Relaxed surfaces of Ag2HgSiSe4 (I-42m)

Miller indices refer to the conventional cell with roughly a = 5.8 Å, c = 11.9 Å. A slab's termination, or an adsorbate's site, needn't be the most stable one. Unless it was free, the lattice is the bulk crystal's, which may come from another functional.

A (101) slab (12 Ag, 6 Hg, 24 Se and 6 Si atoms), relaxed in PBEsol with the first 22 atoms held:
48
Lattice="7.1997 0 0 -2.4704 10.6692 0 0 0 30.0918" pbc="T T F"
Se 1.147 4.097 11.594
Se 3.512 9.431 11.594
Hg 4.835 1.048 12.431
Hg 0 6.383 12.431
Se 2.371 0.363 13.267
Se 4.735 5.698 13.267
Ag 1.235 2.644 13.738
Ag 3.6 7.978 13.738
Se 5.982 2.317 14.508
Se 1.147 7.652 14.508
Si 4.835 4.24 15.046
Si 0 9.574 15.046
Se 2.64 3.799 15.584
Se 5.005 9.133 15.584
Ag 6.07 0.501 16.354
Ag 1.235 5.835 16.354
Se 5.982 5.145 16.825
Se 1.147 10.479 16.825
Hg 2.47 2.096 17.661
Hg 4.835 7.431 17.661
Se 0.006 1.411 18.497
Se 2.371 6.746 18.497
Se -0.102 4.594 7.922
Se 2.078 9.644 7.904
Hg 6.666 0.147 8.406
Ag 3.932 1.152 9.028
Se 3.265 6.542 9.003
Se 1.339 1.513 9.228
Ag -1.429 6.333 9.207
Si -0.02 3.41 9.744
Si 2.318 8.367 9.888
Se 0.079 8.109 10.399
Se 5.016 2.864 10.479
Ag 3.561 5.018 11.02
Ag -1.259 10.262 11.022
Ag -0.791 3.864 19.081
Ag 1.328 9.084 19.071
Se 3.81 3.434 19.564
Se -1.209 8.718 19.659
Si 2.479 5.212 20.223
Si 0.173 0.017 20.337
Se 2.586 10.539 20.848
Ag -1.245 6.438 20.853
Ag 2.846 1.713 21.046
Se 0.503 4.642 21.13
Hg 3.013 8.242 21.632
Se 3.703 5.924 22.083
Se 1.08 0.566 22.276

A (001) slab (6 Ag, 3 Hg, 12 Se and 3 Si atoms), relaxed in PBEsol:
24
Lattice="5.8352 0 0 0 5.8352 0 0 0 32.1002" pbc="T T F"
Ag 0 2.918 8.504
Se 1.918 1.435 8.711
Se 3.917 4.4 8.711
Hg 0 0 10.024
Si 2.918 2.918 10.185
Se 4.291 1.675 11.557
Se 1.544 4.161 11.557
Ag 2.918 0 12.954
Ag 0 2.918 13.25
Se 1.338 1.247 14.649
Se 4.497 4.589 14.649
Si 0 0 16.05
Hg 2.918 2.918 16.05
Se 4.497 1.247 17.451
Se 1.338 4.589 17.451
Ag 0 2.918 18.85
Ag 2.918 0 19.146
Se 1.544 1.675 20.543
Se 4.291 4.161 20.543
Si 2.918 2.918 21.915
Hg 0 0 22.076
Se 3.917 1.435 23.389
Se 1.918 4.4 23.389
Ag 0 2.918 23.596

A (110) slab (6 Ag, 3 Hg, 12 Se and 3 Si atoms), relaxed in PBEsol:
24
Lattice="7.1997 0 0 -2.4704 6.7626 0 0 0 26.7783" pbc="T T F"
Se 1.365 4.056 7.264
Ag 0.957 6.242 8.219
Se 4.669 3.962 8.929
Si 2.368 3.483 9.143
Se 2.13 1.193 9.361
Hg 4.611 6.259 9.926
Ag -1.169 3.786 11.142
Se 1.389 4.319 11.098
Ag 3.653 0.149 11.156
Se 6.079 1.091 11.633
Si 0.063 0.142 13.389
Se 2.288 0.715 13.389
Hg 2.373 3.388 13.389
Se 4.896 4.595 13.389
Se 6.079 1.091 15.145
Ag 3.653 0.149 15.622
Ag -1.169 3.786 15.636
Se 1.389 4.319 15.68
Hg 4.611 6.259 16.852
Se 2.13 1.193 17.417
Si 2.368 3.483 17.635
Se 4.669 3.962 17.849
Ag 0.957 6.242 18.56
Se 1.365 4.056 19.515

A (211) slab (10 Ag, 5 Hg, 20 Se and 5 Si atoms), relaxed in PBEsol with the first 13 atoms held:
40
Lattice="7.1997 0 0 0.1057 10.951 0 0 0 26.7651" pbc="T T F"
Hg 2.47 6.264 11.284
Se 3.688 1.7 11.401
Ag 1.235 2.355 11.921
Se 2.301 8.752 12.296
Si 0.106 9.396 12.558
Se 1.323 4.655 13.111
Ag 6.07 5.487 13.195
Se 0.1 0.576 13.425
Hg 4.835 1.577 13.832
Se 6.158 7.964 13.949
Ag 3.706 8.619 14.469
Se 4.665 4.065 14.844
Si 2.47 4.71 15.106
Se 4.345 7.328 6.97
Se 3.699 2.947 7.998
Si 2.714 8.114 8.144
Se 2.5 10.357 8.067
Ag 1.907 4.504 8.726
Se 1.036 6.844 8.996
Ag 5.439 7.299 9.263
Hg 0.342 0.291 9.453
Se 7.065 2.822 9.658
Si 4.748 3.154 9.927
Ag 3.457 10.219 10.472
Se 6.074 9.466 10.613
Se 4.913 5.304 10.879
Se 3.8 10.941 15.688
Ag 1.269 0.911 15.824
Se 2.496 6.832 15.961
Hg 6.994 7.322 16.428
Se 1.055 3.447 16.461
Se 7.021 10.121 16.994
Ag 5.519 4.11 17.309
Si 4.974 10.815 17.704
Hg 2.984 2.655 17.79
Ag 4.224 7.158 17.782
Ag 1.813 10.057 18.389
Se 6.381 6.11 18.556
Se 5.101 1.906 18.802
Se 4.025 9.407 19.185

A (112) slab (8 Ag, 4 Hg, 16 Se and 4 Si atoms), relaxed in PBEsol with the first 12 atoms held:
32
Lattice="7.1997 0 0 0 8.2522 0 0 0 27.6466" pbc="T T F"
Hg 2.47 0 12.882
Ag 6.07 2.063 12.882
Si 2.47 4.126 12.882
Ag 6.07 6.189 12.882
Se 0.275 4.126 13.577
Se 3.618 2.298 13.684
Se 3.618 5.954 13.684
Se 0.006 0 13.963
Si 0.106 0 16.263
Ag 3.706 2.063 16.263
Hg 0.106 4.126 16.263
Ag 3.706 6.189 16.263
Se 4.759 0 7.042
Si 4.847 0 9.141
Ag 1.263 1.958 9.974
Ag 1.263 6.294 9.974
Hg 5.036 4.126 10.09
Se 2.785 0 10.222
Se 6.008 1.762 10.269
Se 6.008 6.49 10.269
Se 2.409 4.126 10.58
Se 5.117 0 16.938
Se 1.259 1.814 17.094
Se 1.259 6.438 17.094
Se 4.823 4.126 17.318
Ag 0.86 2.641 19.502
Ag 0.86 5.611 19.502
Hg 5.455 0 19.58
Si 4.71 4.126 19.615
Se 2.644 4.126 20.548
Se 5.807 2.342 20.667
Se 5.807 5.91 20.667

A (111) slab (12 Ag, 6 Hg, 24 Se and 6 Si atoms), relaxed in PBEsol with the first 20 atoms held:
48
Lattice="8.2522 0 0 -4.1261 12.5007 0 0 0 27.5879" pbc="T T F"
Se -2.298 12.46 11.797
Se 2.298 12.46 11.797
Ag -2.063 7.673 12.309
Ag 2.063 7.673 12.309
Se 4.126 9.214 12.598
Se 0 9.059 13.042
Hg 0 4.208 13.282
Si 4.126 4.208 13.282
Se 2.298 5.529 13.745
Se 5.954 5.529 13.745
Ag 2.063 0.742 14.256
Ag 6.189 0.742 14.256
Se 4.126 2.283 14.546
Se 0 2.127 14.99
Si 0 9.777 15.23
Hg 4.126 9.777 15.23
Se -1.828 11.099 15.692
Se 1.828 11.099 15.692
Ag -2.063 6.311 16.204
Ag 2.063 6.311 16.204
Se -0.298 4.759 7.139
Se 4.306 10.735 9.041
Si -0.239 5.527 9.1
Ag 2.741 8.893 9.264
Se -1.723 7.222 9.714
Hg 4.243 6.143 9.88
Se 1.714 6.766 9.879
Se -0.087 3.777 10.66
Ag 1.931 2.309 10.911
Ag 6.186 2.261 10.869
Se 4.082 3.637 11.059
Si 4.135 11.058 11.206
Hg 0.002 11.351 11.876
Se 0.009 7.872 16.497
Hg 4.451 3.486 16.865
Se 4.141 7.732 16.921
Si -0.063 2.712 17.205
Se 1.879 4.01 17.453
Se 6.618 4.271 17.917
Ag 2.638 11.445 18.121
Ag -2.674 11.619 18.079
Se -0.092 1.027 18.701
Hg 0.105 9.03 18.921
Ag 2.908 5.302 19.246
Si 4.28 8.32 19.173
Se -2.236 9.77 19.784
Se 2.444 9.612 19.889
Se 4.586 6.543 20.464

A (111) slab (18 Ag, 9 Hg, 36 Se and 9 Si atoms), relaxed in PBEsol with the first 20 atoms held:
72
Lattice="8.2522 0 0 -4.1261 12.5007 0 0 0 33.4302" pbc="T T F"
Se 4.126 2.283 14.546
Se 0 2.127 14.99
Si 0 9.777 15.23
Hg 4.126 9.777 15.23
Se -1.828 11.099 15.692
Se 1.828 11.099 15.692
Ag -2.063 6.311 16.204
Ag 2.063 6.311 16.204
Se 0 7.852 16.493
Se 4.126 7.697 16.937
Si 0 2.846 17.177
Hg 4.126 2.846 17.177
Se 1.828 4.167 17.639
Se 6.424 4.167 17.639
Ag -2.063 11.881 18.151
Ag 2.063 11.881 18.151
Se 0 0.921 18.44
Se 4.126 0.765 18.885
Hg 0 8.415 19.125
Si 4.126 8.415 19.125
Se 0.064 4.624 7.075
Si -0.133 5.411 9.018
Se 4.261 10.538 9.054
Se -1.704 7.12 9.381
Ag 2.74 8.67 9.426
Hg 4.262 6.074 9.789
Se 1.712 6.549 10.102
Se -0.324 3.66 10.6
Ag 1.899 2.602 10.902
Se 4.156 3.62 11.116
Ag 6.088 1.973 11.168
Si 4.046 11.028 11.188
Se 1.624 0.137 11.629
Se 2.059 12.095 11.766
Ag -2.111 7.409 11.889
Hg -0.514 11.122 12.023
Ag 2.234 7.827 12.39
Se 4.356 9.227 12.62
Se -0.049 8.852 13.108
Hg -0.033 4.165 13.192
Si 4.099 4.249 13.33
Se 5.924 5.593 13.734
Se 2.252 5.551 13.751
Ag 6.209 0.74 14.109
Ag 2.07 0.709 14.153
Se 2.308 9.737 19.645
Se -2.307 9.73 19.665
Ag 1.839 4.846 20.141
Ag 6.098 4.822 20.132
Se 4.012 6.401 20.257
Se -0.149 6.311 20.829
Hg 0.077 1.392 21.107
Si 4.159 1.393 21.094
Se 5.981 2.715 21.586
Se 2.363 2.767 21.587
Ag -2.064 10.249 22.25
Ag 2.117 10.316 22.26
Se 0.021 11.937 22.304
Hg 4.825 7.424 22.428
Se 4.181 11.831 22.774
Si 0.038 6.842 23.073
Se 2.072 7.902 23.258
Se -1.611 8.288 23.908
Ag 6.798 3.063 24.01
Ag 1.503 3.184 23.989
Se -0.031 5.12 24.536
Hg 4.243 0.581 24.727
Ag 2.854 9.436 24.988
Si -3.973 12.408 25.037
Se 6.564 1.2 25.729
Se 1.918 1.314 25.663
Se 4.504 10.614 26.315
